Relaxed surfaces of ZnHf7Sc8N16 (R-3m)

Miller indices refer to the conventional cell with roughly a = 6.4 Å, c = 31.2 Å. A slab's termination, or an adsorbate's site, needn't be the most stable one. Unless it was free, the lattice is the bulk crystal's, which may come from another functional.

A (10-14) slab (21 Hf, 48 N, 24 Sc and 3 Zn atoms), relaxed in r2SCAN with the first 32 atoms held:
96
Lattice="6.3694 0 0 0 12.7287 0 0 0 26.3006" pbc="T T F"
Sc 0 0.013 12.009
N 1.617 1.583 12.042
N 4.753 1.583 12.042
Sc 0 3.177 12.022
Hf 3.185 3.177 12.022
N 1.617 4.771 12.003
N 4.753 4.771 12.003
Sc 0 6.341 12.035
Hf 3.185 6.39 12.017
N 1.589 7.918 12.042
N 4.781 7.918 12.042
Sc 0 9.541 12.022
Zn 3.185 9.541 12.022
N 1.589 11.165 12.002
N 4.781 11.165 12.002
Hf 3.185 12.693 12.027
N 0 0.026 14.248
N 3.185 0.011 14.264
Hf 1.581 1.57 14.295
Hf 4.789 1.57 14.295
N 0 3.154 14.292
N 3.185 3.152 14.258
Sc 1.592 4.771 14.273
Sc 4.777 4.771 14.273
N 0 6.389 14.288
N 3.185 6.388 14.255
Hf 1.604 7.972 14.252
Hf 4.765 7.972 14.252
N 0 9.531 14.282
N 3.185 9.516 14.299
Sc 1.592 11.135 14.273
Sc 4.777 11.135 14.273
N 1.545 1.575 7.5
N 4.824 1.575 7.5
N 1.596 8.003 7.526
N 4.773 8.003 7.526
N 1.552 11.132 7.538
N 4.817 11.132 7.538
Hf 0 0.005 7.62
Sc 3.185 0 7.59
Hf 0 3.212 7.603
Sc 3.185 3.162 7.579
N 1.602 4.709 7.559
N 4.767 4.709 7.559
Sc 3.185 6.368 7.559
Zn 0 6.454 7.645
Hf 0 9.468 7.614
Sc 3.185 9.515 7.553
N 0 3.201 9.702
N 3.185 6.353 9.739
N 0 9.541 9.715
N 3.185 9.567 9.714
N 0 12.698 9.713
Sc 1.609 1.587 9.791
Sc 4.761 1.587 9.791
N 3.185 3.201 9.768
Hf 1.59 4.796 9.755
Hf 4.78 4.796 9.755
N 0 6.333 9.824
Sc 1.6 7.938 9.799
Sc 4.77 7.938 9.799
Hf 1.619 11.114 9.807
Hf 4.751 11.114 9.807
N 3.185 12.7 9.759
Zn 0 0.003 16.535
Sc 3.185 0.019 16.489
N 1.593 1.61 16.528
N 4.776 1.61 16.528
Hf 0 3.148 16.506
Sc 3.185 3.194 16.502
Hf 0 6.377 16.514
Sc 3.185 6.385 16.495
N 1.577 7.96 16.536
N 4.792 7.96 16.536
Hf 0 9.533 16.497
Sc 3.185 9.504 16.514
N 1.577 4.77 16.575
N 4.793 4.77 16.575
N 1.593 11.11 16.578
N 4.776 11.11 16.578
Hf 1.592 11.158 18.649
Hf 4.777 11.158 18.649
Sc 1.59 1.577 18.686
Sc 4.779 1.577 18.686
Hf 1.602 4.771 18.675
Hf 4.767 4.771 18.675
Sc 1.598 7.956 18.719
Sc 4.771 7.956 18.719
N 0 3.212 18.763
N 3.185 3.217 18.784
N 0 6.332 18.789
N 3.185 6.321 18.803
N 0 9.589 18.756
N 3.185 9.602 18.789
N 0 12.688 18.84
N 3.185 12.69 18.755
